Relaxed point defects in Cu2ZnSiTe4 (I-42m)

Each is one defect in a periodic cell, named by the atoms that it adds and removes. Nearby atoms may have rearranged, and its site needn't be the most stable one. Unless it was free, the lattice is the bulk crystal's, which may come from another functional.

One Te vacancy (Cu16Si8Te31Zn8), relaxed in r2SCAN+rVV10:
63
Lattice="-11.8923 0 0 0 -11.8923 0 17.8384 17.8384 11.846" pbc="T T T"
Zn 0.018 -6.025 0.08
Te -4.391 -7.459 1.482
Te -7.511 -4.408 1.507
Te -4.42 -1.525 1.526
Te 1.473 -1.518 1.479
Te -7.44 1.608 1.478
Te 1.445 -7.645 1.605
Te -1.544 -4.427 1.556
Te -1.499 1.667 1.559
Cu 3.284 -0.244 2.606
Cu 2.882 -5.965 2.848
Cu -2.94 0.046 2.87
Cu -5.924 3.038 2.942
Cu -2.869 -6.088 3.004
Cu -5.935 -3.008 2.952
Cu -0.041 -2.931 2.96
Te -4.445 -4.556 4.345
Te 1.422 -4.483 4.341
Te -4.504 1.46 4.327
Te 4.467 4.543 4.317
Te 4.495 -1.462 4.396
Te -1.367 -1.288 4.363
Te -1.217 4.309 4.38
Zn -2.933 -2.876 5.828
Si 0.124 0.259 5.843
Zn 3.003 2.952 5.824
Zn 2.888 -2.941 5.931
Si 5.952 0.037 5.875
Cu 0.568 2.499 5.908
Zn -2.987 2.996 5.9
Si -0.062 6.011 5.868
Si 5.933 5.958 5.892
Te 4.466 1.44 7.411
Te 1.4 4.543 7.397
Te 7.363 4.512 7.431
Te 4.469 7.395 7.418
Te 10.402 7.434 7.414
Te 7.351 10.442 7.403
Te 1.379 10.521 7.414
Te 10.308 1.372 7.476
Cu 11.831 2.946 8.752
Cu 5.92 2.969 8.849
Cu 8.907 5.957 8.849
Cu 11.868 8.942 8.831
Cu 3.012 5.938 8.901
Cu 5.91 8.923 8.859
Cu 2.949 11.884 8.86
Cu 8.799 11.821 8.959
Te 13.397 7.477 10.244
Te 4.415 4.4 10.324
Te 10.351 4.416 10.264
Te 7.468 7.492 10.274
Te 4.401 10.378 10.293
Te 10.355 10.363 10.296
Te 7.406 13.412 10.332
Te 13.402 13.455 10.254
Zn 11.89 5.942 11.81
Zn 17.767 6.043 11.843
Si 14.871 8.891 11.809
Si 8.872 8.964 11.827
Zn 11.888 11.918 11.812
Si 14.843 14.847 11.845
Si 8.896 14.876 11.802
